Relaxed point defects in LaPtAl3 (I4mm)

Each is one defect in a periodic cell, named by the atoms that it adds and removes. Nearby atoms may have rearranged, and its site needn't be the most stable one. Unless it was free, the lattice is the bulk crystal's, which may come from another functional.

One Al vacancy (Al29La10Pt10), relaxed in r2SCAN:
49
Lattice="-4.3564 -8.7129 0 -8.7129 4.3564 0 0 8.7129 -10.7505" pbc="T T T"
La -4.359 4.342 -10.739
La -8.702 4.372 -10.742
La -8.741 8.712 -10.738
Al -6.534 2.174 -9.81
Al -10.896 6.527 -9.776
Al -6.529 6.538 -9.806
Al -2.178 6.55 -9.807
Al -6.544 10.888 -9.81
Al -6.552 0.003 -8.126
Al -8.719 2.175 -8.12
Al -4.369 2.198 -8.121
Al -10.871 4.34 -8.118
Al -6.529 4.358 -8.114
Al -2.178 4.368 -8.112
Al -8.703 6.53 -8.102
Al -4.356 6.543 -8.111
Al -6.535 8.715 -8.11
Al -8.714 10.873 -8.125
Pt -4.356 0 -6.955
Pt -8.716 0.009 -6.884
Pt -8.705 4.342 -6.885
Pt -4.348 4.366 -6.889
Pt -8.719 8.707 -6.885
La -6.487 -2.128 -5.396
La -6.49 2.141 -5.398
La -2.221 2.133 -5.408
La -10.941 2.214 -5.395
La -6.533 6.537 -5.378
Al -4.372 -4.368 -4.425
Al -8.727 0.015 -4.428
Al -8.7 4.341 -4.424
Al -4.338 4.372 -4.433
Al -6.517 4.366 -2.75
Al -6.534 -4.359 -2.737
Al -8.72 -2.168 -2.741
Al -4.362 -2.241 -2.702
Al -10.9 -0.009 -2.74
Al -6.601 0.007 -2.697
Al -2.131 -0.008 -2.708
Al -8.714 2.171 -2.741
Al -4.349 2.241 -2.709
Al -8.707 6.529 -2.744
Pt -10.892 -2.181 -1.494
Pt -6.529 -2.161 -1.523
Pt -2.195 -2.173 -1.522
Pt -6.515 2.175 -1.525
Pt -2.188 2.155 -1.524
La -4.363 0.006 -0.004
La -8.69 4.352 -0.035
